Relaxed structures from a DFT study of these cases:
- ZrCl4 adsorbed on a full inhibitor layer of (dimethylamino)trimethylsilane (bound by SiMe3(NMe2) + H* → SiC3H9* + C2H7N; 2.8 per nm²) on amorphous SiO2 with 4.1 OH per nm²
- the reaction O-H* + ZrCl4 → O-ZrCl3* + HCl at a full inhibitor layer of (dimethylamino)trimethylsilane (bound by SiMe3(NMe2) + H* → SiC3H9* + C2H7N; 2.8 per nm²) on amorphous SiO2 with 4.1 OH per nm²
- the reaction O-[C3H9Si]* + ZrCl4 → O-ZrCl3* + [C3H9Si]Cl at a full inhibitor layer of (dimethylamino)trimethylsilane (bound by SiMe3(NMe2) + H* → SiC3H9* + C2H7N; 2.8 per nm²) on amorphous SiO2 with 4.1 OH per nm²
- ZrCl4 adsorbed on a full inhibitor layer of (dimethylamino)trimethylsilane (bound by SiMe3(NMe2) + H* → SiC3H9* + C2H7N; 2.8 per nm²), less one molecule per cell, on amorphous SiO2 with 4.1 OH per nm²
- the reaction O-H* + ZrCl4 → O-ZrCl3* + HCl at a full inhibitor layer of (dimethylamino)trimethylsilane (bound by SiMe3(NMe2) + H* → SiC3H9* + C2H7N; 2.8 per nm²), less one molecule per cell, on amorphous SiO2 with 4.1 OH per nm²
- the reaction O-[C3H9Si]* + ZrCl4 → O-ZrCl3* + [C3H9Si]Cl at a full inhibitor layer of (dimethylamino)trimethylsilane (bound by SiMe3(NMe2) + H* → SiC3H9* + C2H7N; 2.8 per nm²), less one molecule per cell, on amorphous SiO2 with 4.1 OH per nm²

They can include metastable forms and reference structures, such as a clean host or a free molecule. Learned potentials proposed many of the starting structures, and made any amorphous part.

A slab (C6Cl3H27O60Si31Zr), relaxed in r2SCAN+rVV10 with the first 34 atoms held:
128
Lattice="12.0481 0 0 -0.1842 12.0409 0 0 0 27.5" pbc="T T F"
H 6.495 8.504 6
H 1.397 2.37 6.221
H 5.891 4.253 6.189
H 11.44 11.547 6.235
O 0.269 11.591 6.618
O 0.771 2.226 6.933
O 8.161 3.645 7.092
H 10.633 4.226 7.212
Si 6.606 3.958 7.436
Si 6.571 8.685 7.449
Si 0.771 0.764 7.654
O 7.192 10.182 7.743
H 2.94 4.14 7.884
Si 9.444 3.98 8.027
O 5.941 2.668 8.148
O 7.549 7.546 8.092
O 5.076 8.57 8.086
O 2.237 0.405 8.21
O 6.488 5.182 8.481
O 9.145 0.083 8.704
O 11.695 0.874 8.784
O 9.067 5.368 8.81
O 3.884 10.753 8.875
O 9.703 2.679 8.951
Si 7.654 6.183 8.968
Si 7.948 10.878 9
Si 3.326 0.06 9.347
Si 10.2 1.178 9.301
Si 4.285 9.267 9.312
O 8.806 9.659 9.647
O 2.968 8.441 9.835
O 6.863 11.426 10.101
O 5.329 9.28 10.562
O 2.308 11.819 10.685
Si 3.002 4.294 9.333
O 2.999 5.888 9.478
O 4.478 1.164 9.668
Si 5.366 2.522 9.677
O 4.376 3.747 9.986
O 1.795 3.578 10.15
O 7.284 6.457 10.508
Si 2.854 7.024 10.588
O 6.514 2.667 10.847
O 10.313 1.067 10.904
Si 9.258 9.48 11.187
O 1.422 6.79 11.314
O 10.769 9.946 11.41
O 11.735 3.225 11.575
O 4.149 7.039 11.581
Si 1.304 3.292 11.672
O 9.023 7.97 11.687
Si 7.125 11.44 11.728
O 9.051 3.147 11.791
Si 10.456 2.313 11.94
Si 7.656 7.133 11.907
Si 4.959 8.42 11.921
Si 7.602 2.448 12.039
Si 2.011 0.279 12.139
O 7.838 0.863 12.105
O 8.291 10.405 12.074
O 1.974 1.909 12.221
O 0.334 11.786 12.342
O 6.425 8.036 12.48
O 1.712 4.552 12.636
Si 11.472 10.528 12.745
Si 1.189 6.094 12.768
O 5.974 11.098 12.824
O 3.952 9.249 12.87
O 7.955 6.038 13.045
O 0.303 9.282 13.277
O 2.748 11.612 13.27
O 10.711 1.751 13.42
O 11.718 6.084 13.353
O 7.239 2.818 13.607
O 1.959 7.129 13.767
O 10.384 11.125 13.793
Si 3.337 10.268 13.974
Si 1.153 8.429 14.366
Si 10.333 0.559 14.456
Si 5.957 11.215 14.473
H 7.639 4.308 14.637
Si 8.184 6.427 14.607
O 6.203 0.741 14.847
O 8.779 0.844 14.812
O 9.687 6.942 14.821
Si 7.447 1.756 14.881
Si 11.234 6.494 14.868
O 2.253 9.482 14.9
H 7.13 8.4 14.989
O 4.51 10.707 14.969
H 0.903 3.099 15.192
O 7.122 7.455 15.208
O 7.073 10.336 15.241
O 7.895 4.967 15.318
H 2.057 1.763 15.366
O 0.066 7.782 15.381
O 11.244 0.612 15.756
O 11.442 5.2 15.809
C 1.381 2.429 15.91
O 7.43 2.63 16.221
H 9.321 8.62 16.53
H 9.896 10.29 16.549
H 1.99 3.046 16.574
H 11.005 5.22 16.67
Si 0.114 1.451 16.853
Si 7.453 10.225 16.906
C 9.191 9.59 17.006
H 10.359 3.084 17.057
Cl 5.192 5.121 17.256
H 6.238 8.088 17.35
H 8.337 0.521 17.436
Zr 7.332 4.187 17.395
H 1.387 11.571 17.368
H 5.185 9.495 17.531
H 6.589 0.345 17.624
C 6.196 9.116 17.706
C 7.363 11.878 17.745
C 10.962 2.532 17.785
C 0.907 0.178 17.946
Cl 9.013 5.812 17.998
H 9.47 9.48 18.058
H 10.282 1.934 18.397
H 11.446 3.259 18.441
H -0.03 11.585 18.421
H 1.501 0.643 18.735
H 6.361 9.109 18.787
H 7.491 11.7 18.817
Cl 7.291 3.049 19.456
